Relaxed crystal structures

SrFe2O4 (P6322), relaxed in r2SCAN+U:
{"group": "P6_322", "cell": {"a": 5.339, "c": 8.641}, "sites": [["Sr", "2b", 0, 0, 0.25], ["Fe", "4f", "1/3", "2/3", 0.0402], ["O", "2c", "1/3", "2/3", 0.25], ["O", "6g", 0.314, 0, 0]]}
